Relaxed surfaces of AlVO4 (C2/m)

Miller indices refer to the conventional cell with roughly a = 11.8 Å, b = 3.6 Å, c = 6.3 Å, beta = 107.0°. A slab's termination, or an adsorbate's site, needn't be the most stable one. Unless it was free, the lattice is the bulk crystal's, which may come from another functional.

A (001) slab (4 Al, 16 O and 4 V atoms), relaxed in r2SCAN+rVV10:
24
Lattice="3.5963 0 0 -1.7982 5.8221 0 0 0 24.8465" pbc="T T F"
O 0 0.106 7.201
O 0 3.718 7.289
O 1.798 2.167 7.443
Al 1.798 4.088 7.555
V 0 1.7 7.791
O 0 1.601 9.433
O 1.798 4.231 9.382
V 1.798 4.133 11.019
O 0 3.679 11.245
Al 0 1.77 11.302
O 1.798 2.083 11.521
O 1.798 5.753 11.532
O 0 1.791 13.326
O 1.798 3.943 13.315
Al 1.798 2.105 13.545
O 1.798 0.195 13.602
V 1.798 5.564 13.827
O 1.798 2.273 15.414
O 1.798 5.466 15.465
V 1.798 2.174 17.056
Al 1.798 5.608 17.292
O 0 1.707 17.404
O 1.798 0.156 17.557
O 1.798 3.768 17.646

A (001) slab (6 Al, 24 O and 6 V atoms), relaxed in r2SCAN+rVV10 with the first 16 atoms held:
36
Lattice="3.5963 0 0 -1.7982 5.8221 0 0 0 30.8855" pbc="T T F"
O 1.798 2.087 11.528
O 1.798 5.75 11.507
O 0 1.787 13.319
O 1.798 3.946 13.34
Al 1.798 2.102 13.525
O 1.798 0.191 13.608
V 1.798 5.562 13.856
O 1.798 2.257 15.391
O 1.798 5.491 15.494
V 1.798 2.186 17.03
O 0 1.735 17.277
Al 1.798 5.646 17.361
O 1.798 3.802 17.546
O 1.798 0.139 17.567
O 1.798 1.998 19.379
O 1.798 5.661 19.358
O 0 0.105 7.198
O 0 3.715 7.279
O 1.798 2.164 7.437
Al 1.798 4.085 7.547
V 0 1.699 7.786
O 0 1.605 9.429
O 1.798 4.221 9.372
V 1.798 4.133 11.01
O 0 3.679 11.245
Al 0 1.769 11.3
Al 1.798 0.157 19.586
O 0 4.069 19.641
V 1.798 3.615 19.875
O 1.798 0.321 21.456
O 1.798 3.528 21.513
V 1.798 0.228 23.099
Al 1.798 3.663 23.339
O 1.798 5.584 23.449
O 0 4.033 23.606
O 1.798 1.822 23.688
